Relaxed crystal structures

RbAuF4 (I4/mcm), relaxed in PBE:
{"group": "I4/mcm", "cell": {"a": 6.468, "c": 11.893}, "sites": [["Rb", "4a", 0, 0, 0.25], ["Au", "4d", 0, 0.5, 0], ["F", "16l", 0.1516, 0.6516, 0.1153]]}

BaPdF4 (I4/mcm), relaxed in PBE:
{"group": "I4/mcm", "cell": {"a": 6.26, "c": 10.993}, "sites": [["Ba", "4a", 0, 0, 0.25], ["Pd", "4d", 0, 0.5, 0], ["F", "16l", 0.1602, 0.6602, 0.1283]]}

SrPdF4 (I4/mcm), relaxed in PBE:
{"group": "I4/mcm", "cell": {"a": 5.927, "c": 10.777}, "sites": [["Sr", "4a", 0, 0, 0.25], ["Pd", "4d", 0, 0.5, 0], ["F", "16l", 0.1683, 0.6683, 0.1321]]}

SrCrF4 (I4/mcm), relaxed in PBE:
{"group": "I4/mcm", "cell": {"a": 5.793, "c": 10.911}, "sites": [["Sr", "4a", 0, 0, 0.25], ["Cr", "4d", 0, 0.5, 0], ["F", "16l", 0.172, 0.672, 0.1267]]}

BaCrF4 (I4/mcm), relaxed in PBE:
{"group": "I4/mcm", "cell": {"a": 6.115, "c": 11.208}, "sites": [["Ba", "4a", 0, 0, 0.25], ["Cr", "4d", 0, 0.5, 0], ["F", "16l", 0.1624, 0.6624, 0.1229]]}

KAuF4 (I4/mcm), relaxed in PBE:
{"group": "I4/mcm", "cell": {"a": 6.238, "c": 11.489}, "sites": [["K", "4a", 0, 0, 0.25], ["Au", "4d", 0, 0.5, 0], ["F", "16l", 0.1575, 0.6575, 0.1193]]}

RbMnF4 (I4/mcm), relaxed in PBE:
{"group": "I4/mcm", "cell": {"a": 6.047, "c": 12.196}, "sites": [["Rb", "4a", 0, 0, 0.25], ["Mn", "4d", 0, 0.5, 0], ["F", "16l", 0.1524, 0.6524, 0.1049]]}

CsMnF4 (I4/mcm), relaxed in PBE:
{"group": "I4/mcm", "cell": {"a": 6.356, "c": 12.677}, "sites": [["Cs", "4a", 0, 0, 0.25], ["Mn", "4d", 0, 0.5, 0], ["F", "16l", 0.1444, 0.6444, 0.1011]]}

RbCuF4 (I4/mcm), relaxed in PBE:
{"group": "I4/mcm", "cell": {"a": 6.248, "c": 11.601}, "sites": [["Rb", "4a", 0, 0, 0.25], ["Cu", "4d", 0, 0.5, 0], ["F", "16l", 0.1427, 0.6427, 0.1078]]}

BaZnF4 (I4/mcm), relaxed in PBE:
{"group": "I4/mcm", "cell": {"a": 6.032, "c": 11.322}, "sites": [["Ba", "4a", 0, 0, 0.25], ["Zn", "4d", 0, 0.5, 0], ["F", "16l", 0.1668, 0.6668, 0.1203]]}

BaPtF4 (I4/mcm), relaxed in PBE:
{"group": "I4/mcm", "cell": {"a": 6.352, "c": 10.832}, "sites": [["Ba", "4a", 0, 0, 0.25], ["Pt", "4d", 0, 0.5, 0], ["F", "16l", 0.1571, 0.6571, 0.1316]]}

AgBaF4 (I4/mcm), relaxed in PBE:
{"group": "I4/mcm", "cell": {"a": 6.188, "c": 11.556}, "sites": [["Ba", "4a", 0, 0, 0.25], ["Ag", "4d", 0, 0.5, 0], ["F", "16l", 0.1743, 0.6743, 0.1268]]}
